Relaxed structures from a DFT study of N2H4 adsorbed on Ir(111) precovered with 7.8 F per nm²

They can include metastable forms and reference structures, such as a clean host or a free molecule. Learned potentials proposed many of the starting structures, and made any amorphous part.

A slab (F8H4Ir96N2), relaxed in rev-vdW-DF2 with the first 64 atoms held:
110
Lattice="10.9144 0 0 -5.4572 9.4522 0 0 0 27.5" pbc="T T F"
Ir 1.364 0.788 6
Ir 4.093 0.788 6
Ir 6.822 0.788 6
Ir 9.55 0.788 6
Ir 0 3.151 6
Ir 2.729 3.151 6
Ir 5.457 3.151 6
Ir 8.186 3.151 6
Ir -1.364 5.514 6
Ir 1.364 5.514 6
Ir 4.093 5.514 6
Ir 6.822 5.514 6
Ir -2.729 7.877 6
Ir 0 7.877 6
Ir 2.729 7.877 6
Ir 5.457 7.877 6
Ir 0 0 8.228
Ir 2.729 0 8.228
Ir 5.457 0 8.228
Ir 8.186 0 8.228
Ir -1.364 2.363 8.228
Ir 1.364 2.363 8.228
Ir 4.093 2.363 8.228
Ir 6.822 2.363 8.228
Ir -2.729 4.726 8.228
Ir 0 4.726 8.228
Ir 2.729 4.726 8.228
Ir 5.457 4.726 8.228
Ir -4.093 7.089 8.228
Ir -1.364 7.089 8.228
Ir 1.364 7.089 8.228
Ir 4.093 7.089 8.228
Ir 0 1.575 10.456
Ir 2.729 1.575 10.456
Ir 5.457 1.575 10.456
Ir 8.186 1.575 10.456
Ir -1.364 3.938 10.456
Ir 1.364 3.938 10.456
Ir 4.093 3.938 10.456
Ir 6.822 3.938 10.456
Ir -2.729 6.301 10.456
Ir 0 6.301 10.456
Ir 2.729 6.301 10.456
Ir 5.457 6.301 10.456
Ir -4.093 8.665 10.456
Ir -1.364 8.665 10.456
Ir 1.364 8.665 10.456
Ir 4.093 8.665 10.456
Ir 1.364 0.788 12.684
Ir 4.093 0.788 12.684
Ir 6.822 0.788 12.684
Ir 9.55 0.788 12.684
Ir 0 3.151 12.684
Ir 2.729 3.151 12.684
Ir 5.457 3.151 12.684
Ir 8.186 3.151 12.684
Ir -1.364 5.514 12.684
Ir 1.364 5.514 12.684
Ir 4.093 5.514 12.684
Ir 6.822 5.514 12.684
Ir -2.729 7.877 12.684
Ir 0 7.877 12.684
Ir 2.729 7.877 12.684
Ir 5.457 7.877 12.684
Ir 8.192 0.002 14.936
Ir 9.554 2.346 14.887
Ir 1.393 2.361 14.937
Ir 6.832 2.352 14.934
Ir 0.029 4.717 14.895
Ir 2.742 4.712 14.937
Ir 5.457 4.702 14.93
Ir 8.171 4.717 14.892
Ir -4.09 7.103 14.897
Ir -1.36 7.099 14.887
Ir 1.373 7.116 14.898
Ir 4.094 7.098 14.898
Ir -0.017 9.45 14.896
Ir 5.464 9.434 14.936
Ir 2.726 0.002 14.959
Ir 4.099 2.359 14.952
Ir 0.005 1.595 17.047
Ir -1.341 3.96 17.038
Ir -2.712 6.266 17.035
Ir 0.009 6.288 17.042
Ir 2.719 6.316 17.049
Ir 5.463 6.296 17.044
Ir 5.489 1.546 17.085
Ir 2.737 1.566 17.117
Ir 8.254 1.602 17.081
Ir 1.346 3.953 17.126
Ir 4.106 3.96 17.119
Ir 6.849 3.955 17.117
Ir -4.103 8.638 17.12
Ir -1.369 8.598 17.096
Ir 4.091 8.635 17.128
Ir 1.353 8.653 17.14
F 4.131 3.966 19.049
F -4.125 8.582 19.045
N 5.782 1.11 19.117
F 2.864 1.528 19.054
F 8.384 1.666 19.062
F 6.839 3.862 19.074
F 1.283 3.979 19.065
F -1.354 8.477 19.085
F 3.958 8.583 19.084
N 1.084 9.298 19.161
H 7.474 0.029 19.576
H 4.852 0.979 19.56
H 6.341 1.872 19.55
H 0.505 8.614 19.672

A slab (F8H4Ir96N2), relaxed in rev-vdW-DF2 with the first 64 atoms held:
110
Lattice="10.9144 0 0 -5.4572 9.4522 0 0 0 27.5" pbc="T T F"
Ir 1.364 0.788 6
Ir 4.093 0.788 6
Ir 6.822 0.788 6
Ir 9.55 0.788 6
Ir 0 3.151 6
Ir 2.729 3.151 6
Ir 5.457 3.151 6
Ir 8.186 3.151 6
Ir -1.364 5.514 6
Ir 1.364 5.514 6
Ir 4.093 5.514 6
Ir 6.822 5.514 6
Ir -2.729 7.877 6
Ir 0 7.877 6
Ir 2.729 7.877 6
Ir 5.457 7.877 6
Ir 0 0 8.228
Ir 2.729 0 8.228
Ir 5.457 0 8.228
Ir 8.186 0 8.228
Ir -1.364 2.363 8.228
Ir 1.364 2.363 8.228
Ir 4.093 2.363 8.228
Ir 6.822 2.363 8.228
Ir -2.729 4.726 8.228
Ir 0 4.726 8.228
Ir 2.729 4.726 8.228
Ir 5.457 4.726 8.228
Ir -4.093 7.089 8.228
Ir -1.364 7.089 8.228
Ir 1.364 7.089 8.228
Ir 4.093 7.089 8.228
Ir 0 1.575 10.456
Ir 2.729 1.575 10.456
Ir 5.457 1.575 10.456
Ir 8.186 1.575 10.456
Ir -1.364 3.938 10.456
Ir 1.364 3.938 10.456
Ir 4.093 3.938 10.456
Ir 6.822 3.938 10.456
Ir -2.729 6.301 10.456
Ir 0 6.301 10.456
Ir 2.729 6.301 10.456
Ir 5.457 6.301 10.456
Ir -4.093 8.665 10.456
Ir -1.364 8.665 10.456
Ir 1.364 8.665 10.456
Ir 4.093 8.665 10.456
Ir 1.364 0.788 12.684
Ir 4.093 0.788 12.684
Ir 6.822 0.788 12.684
Ir 9.55 0.788 12.684
Ir 0 3.151 12.684
Ir 2.729 3.151 12.684
Ir 5.457 3.151 12.684
Ir 8.186 3.151 12.684
Ir -1.364 5.514 12.684
Ir 1.364 5.514 12.684
Ir 4.093 5.514 12.684
Ir 6.822 5.514 12.684
Ir -2.729 7.877 12.684
Ir 0 7.877 12.684
Ir 2.729 7.877 12.684
Ir 5.457 7.877 12.684
Ir 8.179 0.001 14.908
Ir 1.398 2.372 14.929
Ir 4.101 2.353 14.917
Ir 6.829 2.357 14.93
Ir 9.552 2.35 14.887
Ir 0.021 4.717 14.893
Ir 2.724 4.738 14.942
Ir 5.472 4.729 14.933
Ir 8.17 4.714 14.897
Ir -1.363 7.097 14.892
Ir 1.384 7.107 14.926
Ir 4.093 7.065 14.932
Ir 6.807 7.096 14.933
Ir -5.438 9.443 14.898
Ir -0.017 9.444 14.892
Ir -2.732 9.451 14.953
Ir -0.003 1.587 17.043
Ir 4.106 3.929 17.048
Ir -1.349 3.95 17.046
Ir -2.691 6.259 17.042
Ir -0.02 6.284 17.041
Ir 4.097 8.682 17.042
Ir 2.748 1.586 17.117
Ir 5.473 1.565 17.083
Ir 8.26 1.579 17.09
Ir 1.357 3.94 17.118
Ir 6.841 3.928 17.126
Ir 2.715 6.322 17.123
Ir 5.465 6.296 17.118
Ir -1.378 8.604 17.091
Ir -4.112 8.67 17.107
Ir 1.36 8.69 17.132
F 5.454 6.277 19.042
F -4.194 8.724 19.033
N 5.752 1.102 19.114
F 2.938 1.616 19.067
F 8.403 1.552 19.094
F 6.753 3.784 19.086
F 1.281 3.935 19.055
F 2.637 6.454 19.065
F -1.393 8.474 19.082
N 1.035 9.281 19.16
H 6.32 1.858 19.546
H 7.393 0.015 19.629
H 4.816 0.983 19.551
H 0.431 8.59 19.632

A slab (F8H4Ir96N2), relaxed in rev-vdW-DF2 with the first 64 atoms held:
110
Lattice="10.9144 0 0 -5.4572 9.4522 0 0 0 27.5" pbc="T T F"
Ir 1.364 0.788 6
Ir 4.093 0.788 6
Ir 6.822 0.788 6
Ir 9.55 0.788 6
Ir 0 3.151 6
Ir 2.729 3.151 6
Ir 5.457 3.151 6
Ir 8.186 3.151 6
Ir -1.364 5.514 6
Ir 1.364 5.514 6
Ir 4.093 5.514 6
Ir 6.822 5.514 6
Ir -2.729 7.877 6
Ir 0 7.877 6
Ir 2.729 7.877 6
Ir 5.457 7.877 6
Ir 0 0 8.228
Ir 2.729 0 8.228
Ir 5.457 0 8.228
Ir 8.186 0 8.228
Ir -1.364 2.363 8.228
Ir 1.364 2.363 8.228
Ir 4.093 2.363 8.228
Ir 6.822 2.363 8.228
Ir -2.729 4.726 8.228
Ir 0 4.726 8.228
Ir 2.729 4.726 8.228
Ir 5.457 4.726 8.228
Ir -4.093 7.089 8.228
Ir -1.364 7.089 8.228
Ir 1.364 7.089 8.228
Ir 4.093 7.089 8.228
Ir 0 1.575 10.456
Ir 2.729 1.575 10.456
Ir 5.457 1.575 10.456
Ir 8.186 1.575 10.456
Ir -1.364 3.938 10.456
Ir 1.364 3.938 10.456
Ir 4.093 3.938 10.456
Ir 6.822 3.938 10.456
Ir -2.729 6.301 10.456
Ir 0 6.301 10.456
Ir 2.729 6.301 10.456
Ir 5.457 6.301 10.456
Ir -4.093 8.665 10.456
Ir -1.364 8.665 10.456
Ir 1.364 8.665 10.456
Ir 4.093 8.665 10.456
Ir 1.364 0.788 12.684
Ir 4.093 0.788 12.684
Ir 6.822 0.788 12.684
Ir 9.55 0.788 12.684
Ir 0 3.151 12.684
Ir 2.729 3.151 12.684
Ir 5.457 3.151 12.684
Ir 8.186 3.151 12.684
Ir -1.364 5.514 12.684
Ir 1.364 5.514 12.684
Ir 4.093 5.514 12.684
Ir 6.822 5.514 12.684
Ir -2.729 7.877 12.684
Ir 0 7.877 12.684
Ir 2.729 7.877 12.684
Ir 5.457 7.877 12.684
Ir 8.179 0.003 14.907
Ir 9.552 2.35 14.886
Ir 1.394 2.368 14.933
Ir 4.097 2.367 14.946
Ir 6.828 2.357 14.932
Ir 0.028 4.718 14.894
Ir 2.741 4.713 14.944
Ir 8.168 4.716 14.895
Ir -1.366 7.098 14.888
Ir 1.376 7.117 14.905
Ir 4.107 7.071 14.9
Ir 6.808 7.092 14.933
Ir -5.438 9.444 14.902
Ir -0.019 9.45 14.896
Ir 5.46 4.718 14.964
Ir -2.731 9.451 14.954
Ir -0.007 1.582 17.042
Ir -1.343 3.952 17.043
Ir -2.688 6.261 17.038
Ir 0.007 6.29 17.046
Ir 4.083 8.66 17.047
Ir 5.483 1.549 17.07
Ir 2.734 1.565 17.112
Ir 8.259 1.572 17.09
Ir 4.093 3.944 17.113
Ir 6.865 3.931 17.117
Ir 1.342 3.952 17.12
Ir 2.7 6.343 17.059
Ir 5.452 6.312 17.116
Ir -1.375 8.599 17.091
Ir -4.117 8.662 17.11
Ir 1.366 8.668 17.171
F 4.114 3.906 19.033
F 5.393 6.341 19.041
F -4.192 8.706 19.034
N 5.72 1.148 19.107
F 2.863 1.525 19.051
F 8.409 1.544 19.096
F 6.854 3.805 19.069
F 1.278 3.978 19.06
F -1.393 8.467 19.084
N 1.008 9.33 19.187
H 4.776 1.04 19.531
H 6.272 1.918 19.535
H 7.363 0.089 19.653
H 0.395 8.653 19.668

A slab (F8H4Ir96N2), relaxed in rev-vdW-DF2 with the first 64 atoms held:
110
Lattice="10.9144 0 0 -5.4572 9.4522 0 0 0 27.5" pbc="T T F"
Ir 1.364 0.788 6
Ir 4.093 0.788 6
Ir 6.822 0.788 6
Ir 9.55 0.788 6
Ir 0 3.151 6
Ir 2.729 3.151 6
Ir 5.457 3.151 6
Ir 8.186 3.151 6
Ir -1.364 5.514 6
Ir 1.364 5.514 6
Ir 4.093 5.514 6
Ir 6.822 5.514 6
Ir -2.729 7.877 6
Ir 0 7.877 6
Ir 2.729 7.877 6
Ir 5.457 7.877 6
Ir 0 0 8.228
Ir 2.729 0 8.228
Ir 5.457 0 8.228
Ir 8.186 0 8.228
Ir -1.364 2.363 8.228
Ir 1.364 2.363 8.228
Ir 4.093 2.363 8.228
Ir 6.822 2.363 8.228
Ir -2.729 4.726 8.228
Ir 0 4.726 8.228
Ir 2.729 4.726 8.228
Ir 5.457 4.726 8.228
Ir -4.093 7.089 8.228
Ir -1.364 7.089 8.228
Ir 1.364 7.089 8.228
Ir 4.093 7.089 8.228
Ir 0 1.575 10.456
Ir 2.729 1.575 10.456
Ir 5.457 1.575 10.456
Ir 8.186 1.575 10.456
Ir -1.364 3.938 10.456
Ir 1.364 3.938 10.456
Ir 4.093 3.938 10.456
Ir 6.822 3.938 10.456
Ir -2.729 6.301 10.456
Ir 0 6.301 10.456
Ir 2.729 6.301 10.456
Ir 5.457 6.301 10.456
Ir -4.093 8.665 10.456
Ir -1.364 8.665 10.456
Ir 1.364 8.665 10.456
Ir 4.093 8.665 10.456
Ir 1.364 0.788 12.684
Ir 4.093 0.788 12.684
Ir 6.822 0.788 12.684
Ir 9.55 0.788 12.684
Ir 0 3.151 12.684
Ir 2.729 3.151 12.684
Ir 5.457 3.151 12.684
Ir 8.186 3.151 12.684
Ir -1.364 5.514 12.684
Ir 1.364 5.514 12.684
Ir 4.093 5.514 12.684
Ir 6.822 5.514 12.684
Ir -2.729 7.877 12.684
Ir 0 7.877 12.684
Ir 2.729 7.877 12.684
Ir 5.457 7.877 12.684
Ir 8.193 0.002 14.934
Ir 4.122 2.344 14.898
Ir 1.375 2.379 14.894
Ir 6.832 2.353 14.937
Ir 9.548 2.354 14.882
Ir 0.021 4.743 14.931
Ir 2.731 4.735 14.937
Ir 5.473 4.715 14.897
Ir 8.176 4.717 14.9
Ir -4.088 7.1 14.899
Ir -1.339 7.086 14.933
Ir 4.077 7.092 14.931
Ir -2.732 9.43 14.92
Ir -0.008 9.438 14.896
Ir 5.46 9.431 14.925
Ir 1.374 7.085 14.953
Ir 0.03 1.6 17.036
Ir 2.737 1.592 17.04
Ir -1.355 3.944 17.04
Ir -2.741 6.264 17.049
Ir 5.483 6.271 17.047
Ir 5.449 1.558 17.139
Ir 8.253 1.609 17.082
Ir 1.377 3.907 17.121
Ir 4.116 3.91 17.055
Ir 6.822 3.947 17.137
Ir -0.014 6.298 17.124
Ir 2.764 6.283 17.114
Ir -4.099 8.659 17.11
Ir -1.403 8.659 17.097
Ir 1.361 8.693 17.085
Ir 4.105 8.657 17.108
F 2.781 6.291 19.044
F -4.127 8.662 19.044
F 8.386 1.68 19.062
F 1.363 3.822 19.061
F 6.717 3.848 19.105
F 0.02 6.404 19.067
F -1.445 8.683 19.08
F 4.014 8.691 19.052
N 1.142 9.171 19.117
N 5.881 1.005 19.162
H 2.085 9.277 19.542
H 6.505 1.725 19.574
H 0.566 8.433 19.565
H 5.003 0.849 19.68
